Relaxed structures: C2/m CuAl(001) on Pn-3m Ag2O(110)

4 cells of CuAl(001) on 3 of Ag2O(110), with [010] along [1-11]; the film is strained by +0.8% and −2.9% in the plane and +1.3% along its normal. The learned potential PET-MAD placed the film on the substrate, for up to three pairs of terminations. DFT then relaxed up to 6 Å on each side of the interface, with the rest of the substrate held and the rest of the film rigid, and the same atoms of each slab alone.

The interface (84 Ag, 60 Al, 60 Cu and 42 O atoms), relaxed in r2SCAN+rVV10:
246
Lattice="4.7286 6.6872 0 -9.4571 6.6872 0 0 0 51.2" pbc="T T F"
Ag -7.308 6.701 6.585
Ag -2.579 6.701 6.585
Ag 2.149 6.701 6.585
O -2.198 3.36 7.341
O -9.364 6.704 7.254
O -4.635 6.704 7.254
O 0.094 6.704 7.254
O -6.927 10.047 7.341
O -2.198 10.047 7.341
Ag -0.881 1.828 7.531
Ag -5.596 4.883 7.519
Ag -0.867 4.883 7.519
Ag -5.609 8.515 7.531
Ag -0.881 8.515 7.531
Ag -5.596 11.57 7.519
Ag -3.379 3.36 9.001
Ag 1.35 3.36 9.001
Ag -3.379 10.047 9.001
Ag -8.45 6.694 9.165
Ag -3.721 6.694 9.165
Ag 1.008 6.694 9.165
O -4.643 3.356 10.648
O 0.085 3.356 10.648
O -4.643 10.043 10.648
Ag -1.135 1.687 10.703
Ag -5.866 5.024 10.709
Ag -1.137 5.024 10.709
O -7.077 6.7 10.732
O -2.348 6.7 10.732
O 2.38 6.7 10.732
Ag -5.864 8.374 10.703
Ag -1.135 8.374 10.703
Ag -5.866 11.711 10.709
Ag -3.546 3.344 12.384
Ag 1.182 3.344 12.384
Ag -8.275 6.687 12.384
Ag -3.546 6.687 12.384
Ag 1.182 6.687 12.384
Ag -3.546 10.031 12.384
O 0 0 14.056
Ag -1.182 1.672 14.056
O -2.364 3.344 14.056
O 2.364 3.344 14.056
Ag -5.911 5.015 14.056
Ag -1.182 5.015 14.056
Ag 3.546 5.015 14.056
O -4.729 6.687 14.056
O 0 6.687 14.056
Ag -5.911 8.359 14.056
Ag -1.182 8.359 14.056
O -2.364 10.031 14.056
Ag -3.546 3.344 15.728
Ag 1.182 3.344 15.728
Ag -8.275 6.687 15.728
Ag -3.546 6.687 15.728
Ag 1.182 6.687 15.728
Ag -3.546 10.031 15.728
Ag -1.182 1.672 17.399
O -4.729 3.344 17.399
O 0 3.344 17.399
Ag -5.911 5.015 17.399
Ag -1.182 5.015 17.399
Ag 3.546 5.015 17.399
O -7.093 6.687 17.399
O -2.364 6.687 17.399
O 2.364 6.687 17.399
Ag -5.911 8.359 17.399
Ag -1.182 8.359 17.399
O -4.729 10.031 17.399
Ag -3.546 3.344 19.071
Ag 1.182 3.344 19.071
Ag -8.275 6.687 19.071
Ag -3.546 6.687 19.071
Ag 1.182 6.687 19.071
Ag -3.546 10.031 19.071
O 0 0 20.743
Ag -1.182 1.672 20.743
O -2.364 3.344 20.743
O 2.364 3.344 20.743
Ag -5.911 5.015 20.743
Ag -1.182 5.015 20.743
Ag 3.546 5.015 20.743
O -4.729 6.687 20.743
O 0 6.687 20.743
Ag -5.911 8.359 20.743
Ag -1.182 8.359 20.743
O -2.364 10.031 20.743
Ag -3.546 3.344 22.415
Ag 1.182 3.344 22.415
Ag -8.275 6.687 22.415
Ag -3.546 6.687 22.415
Ag 1.182 6.687 22.415
Ag -3.546 10.031 22.415
Ag -5.831 8.403 23.835
Ag -1.116 1.53 23.856
Ag -1.218 8.25 23.856
Ag -1.19 4.944 24.045
Ag -5.984 5.033 23.954
O 2.417 6.532 24.039
O -0.103 9.997 24
O 0.013 3.259 24.083
O -2.435 6.582 24.138
O -7.126 6.757 24.102
Ag -5.827 11.548 24.15
O -4.499 9.966 24.256
Ag 1.198 7.123 25.611
Ag 1.327 3.084 25.698
Ag -3.666 3.798 25.664
Ag -8.581 6.478 25.697
Ag -3.684 6.806 25.836
Ag -4.091 10.261 26.406
Ag -6.196 7.849 26.503
Ag -1.411 2.218 26.583
Ag -1.729 8.79 26.57
Ag -6.265 4.902 26.81
Ag -0.234 5.074 26.82
O -2.336 4.178 27.229
O 4.082 6.94 27.151
O 0.028 7.543 27.255
Ag 2.792 5.167 27.385
O -7.207 9.681 27.574
O -4.519 7.031 27.826
Ag 0.248 9.735 28.326
Ag -2.197 6.344 28.376
Ag -8.178 7.535 28.431
O -4.216 10.085 28.675
Cu 0.934 3.862 28.837
Cu 0.81 6.642 28.836
Cu 3.266 7.393 28.929
Cu -1.66 3.335 28.957
Cu -5.065 5.643 29.105
Cu -2.555 9.039 29.062
Cu -2.764 11.655 29.115
Cu -5.268 8.278 29.154
Al -0.727 5.203 30.291
Al 2.45 5.388 30.277
Al 0.014 2.127 30.397
Cu -0.938 7.818 30.401
Al 1.537 8.59 30.375
Al -4.703 10.456 30.354
Cu -3.284 4.512 30.474
Al -6.855 6.949 30.534
Al -3.342 7.019 30.544
Cu -6.984 9.474 30.544
Al -0.959 10.376 30.494
Cu -4.55 12.913 30.525
Cu -5.173 8.35 31.741
Cu -2.712 9.086 31.699
Cu -1.65 3.332 31.824
Cu 0.871 4.042 31.822
Cu -5.041 5.71 31.788
Cu 0.721 6.641 31.76
Cu 3.204 7.38 31.784
Cu -2.859 11.617 31.76
Al -0.942 7.813 33.048
Al -3.299 4.472 33.091
Al -6.826 9.448 33.119
Al -4.458 12.828 33.093
Al 2.24 5.579 33.239
Al -0.135 2.23 33.25
Al -3.7 7.291 33.283
Al -1.337 10.595 33.267
Al -0.594 5.069 33.47
Al -6.504 6.716 33.468
Al 1.769 8.411 33.46
Al -4.131 10.084 33.459
Cu 1.21 3.799 34.826
Cu -4.7 5.471 34.826
Cu -2.233 6.217 34.773
Cu 3.575 7.143 34.826
Cu -8.144 7.889 34.773
Cu -2.336 8.814 34.826
Cu 0.131 9.561 34.773
Cu -5.779 11.232 34.773
Al -0.561 2.536 36.138
Al -2.855 4.159 36.101
Cu -0.527 5.021 36.12
Al 1.803 5.88 36.138
Cu -6.438 6.693 36.12
Al -0.49 7.502 36.101
Al -4.107 7.552 36.138
Cu 1.837 8.365 36.12
Al -6.401 9.174 36.101
Cu -4.073 10.036 36.12
Al -1.743 10.895 36.138
Al -4.037 12.518 36.101
Cu -2.263 6.241 37.414
Cu -8.174 7.912 37.414
Cu 0.101 9.584 37.414
Cu -5.809 11.256 37.414
Cu 1.181 3.822 37.465
Cu -4.729 5.494 37.465
Cu 3.546 7.166 37.465
Cu -2.365 8.837 37.465
Al -0.482 4.975 38.758
Al -6.393 6.647 38.758
Al 1.882 8.318 38.758
Al -4.028 9.99 38.758
Al -3.253 4.44 38.96
Al -0.889 7.784 38.96
Al -6.8 9.456 38.96
Al -4.435 12.799 38.96
Al -0.112 2.236 39.167
Al 2.252 5.58 39.167
Al -3.659 7.251 39.167
Al -1.294 10.595 39.167
Cu -1.782 3.394 40.455
Cu -1.877 5.975 40.465
Cu 0.582 6.738 40.455
Cu -7.787 7.647 40.465
Cu -5.328 8.41 40.455
Cu 0.488 9.319 40.465
Cu -5.423 10.99 40.465
Cu -2.964 11.753 40.455
Cu -0.058 2.181 41.743
Cu 2.307 5.525 41.743
Cu -3.604 7.197 41.743
Cu -1.24 10.54 41.743
Al -3.646 4.717 41.799
Al -0.024 4.661 41.774
Al -5.934 6.333 41.774
Al 2.341 8.005 41.774
Al -1.282 8.061 41.799
Al -7.192 9.733 41.799
Al -3.57 9.676 41.774
Al -4.828 13.076 41.799
Cu -1.795 3.407 43.091
Cu -1.876 5.973 43.116
Cu 0.569 6.75 43.091
Cu -7.786 7.645 43.116
Cu -5.342 8.422 43.091
Cu 0.489 9.317 43.116
Cu -5.422 10.989 43.116
Cu -2.978 11.766 43.091
Al -0.064 2.186 44.357
Al 2.301 5.529 44.357
Al -3.61 7.201 44.357
Al -1.246 10.545 44.357
Al -3.33 4.497 44.699
Al -0.332 4.879 44.698
Al -6.242 6.551 44.698
Al -0.966 7.84 44.699
Al 2.033 8.223 44.698
Al -6.877 9.512 44.699
Al -3.878 9.894 44.698
Al -4.512 12.856 44.699

The strained slab of C2/m CuAl(001) alone (60 Al and 60 Cu atoms), relaxed in r2SCAN+rVV10:
120
Lattice="4.7286 6.6872 0 -9.4571 6.6872 0 0 0 28.8" pbc="T T F"
Cu 0.731 4.103 6.646
Cu -5.18 5.775 6.646
Cu 3.095 7.447 6.646
Cu -2.815 9.118 6.646
Cu -1.549 3.208 6.663
Cu 0.815 6.551 6.663
Cu -5.096 8.223 6.663
Cu -2.731 11.567 6.663
Al 0.249 1.936 7.723
Al 2.613 5.28 7.723
Al -3.297 6.952 7.724
Al -0.933 10.295 7.723
Al -1.046 5.36 7.755
Al -6.957 7.031 7.755
Al 1.318 8.703 7.755
Al -4.593 10.375 7.754
Cu -3.361 4.489 7.919
Cu -0.997 7.833 7.919
Cu -6.908 9.505 7.919
Cu -4.543 12.848 7.919
Cu -1.648 3.277 9.216
Cu 0.835 4.03 9.2
Cu -5.076 5.702 9.2
Cu 0.717 6.621 9.216
Cu 3.199 7.374 9.2
Cu -5.194 8.293 9.216
Cu -2.712 9.045 9.2
Cu -2.83 11.636 9.216
Al -3.292 4.437 10.506
Al -0.928 7.781 10.506
Al -6.838 9.453 10.506
Al -4.474 12.796 10.506
Al -0.121 2.2 10.639
Al 2.243 5.543 10.638
Al -3.668 7.215 10.639
Al -1.303 10.558 10.638
Al -0.597 5.042 10.866
Al -6.508 6.714 10.865
Al 1.767 8.386 10.865
Al -4.144 10.058 10.865
Cu 1.209 3.772 12.235
Cu -4.701 5.444 12.235
Cu -2.234 6.19 12.181
Cu 3.574 7.116 12.235
Cu -8.145 7.862 12.181
Cu -2.337 8.787 12.235
Cu 0.13 9.534 12.181
Cu -5.78 11.206 12.181
Al -0.562 2.51 13.547
Al -2.856 4.132 13.51
Cu -0.528 4.994 13.528
Al 1.802 5.853 13.547
Cu -6.439 6.666 13.528
Al -4.108 7.525 13.547
Al -0.491 7.475 13.51
Cu 1.836 8.338 13.528
Al -6.402 9.147 13.51
Cu -4.074 10.009 13.528
Al -1.744 10.868 13.547
Al -4.038 12.491 13.51
Cu -2.264 6.214 14.823
Cu -8.175 7.886 14.823
Cu 0.1 9.557 14.823
Cu -5.81 11.229 14.823
Cu 1.18 3.795 14.874
Cu -4.73 5.467 14.874
Cu 3.545 7.139 14.874
Cu -2.366 8.81 14.874
Al -0.483 4.948 16.167
Al -6.394 6.62 16.167
Al 1.881 8.291 16.167
Al -4.029 9.963 16.167
Al -3.254 4.413 16.369
Al -0.89 7.757 16.369
Al -6.801 9.429 16.369
Al -4.436 12.772 16.369
Al -0.113 2.209 16.575
Al 2.251 5.553 16.575
Al -3.66 7.224 16.575
Al -1.295 10.568 16.575
Cu -1.783 3.368 17.864
Cu -1.878 5.948 17.874
Cu 0.581 6.711 17.864
Cu -7.788 7.62 17.874
Cu -5.329 8.383 17.864
Cu 0.487 9.292 17.874
Cu -5.424 10.963 17.874
Cu -2.965 11.726 17.864
Cu -0.059 2.154 19.151
Al -0.025 4.634 19.183
Al -3.647 4.69 19.208
Cu 2.306 5.498 19.151
Al -5.935 6.306 19.183
Cu -3.605 7.17 19.151
Al -1.283 8.034 19.208
Al 2.34 7.978 19.183
Al -3.571 9.649 19.183
Al -7.193 9.706 19.208
Cu -1.241 10.513 19.151
Al -4.829 13.049 19.208
Cu -1.796 3.38 20.5
Cu -1.877 5.947 20.524
Cu 0.568 6.723 20.5
Cu -7.787 7.618 20.524
Cu -5.343 8.395 20.5
Cu 0.488 9.29 20.524
Cu -5.423 10.962 20.524
Cu -2.979 11.739 20.5
Al -0.065 2.159 21.765
Al 2.3 5.503 21.765
Al -3.611 7.174 21.765
Al -1.247 10.518 21.765
Al -3.331 4.47 22.108
Al -0.333 4.852 22.107
Al -6.243 6.524 22.107
Al -0.967 7.813 22.108
Al 2.032 8.196 22.107
Al -6.878 9.485 22.108
Al -3.879 9.867 22.107
Al -4.513 12.829 22.108
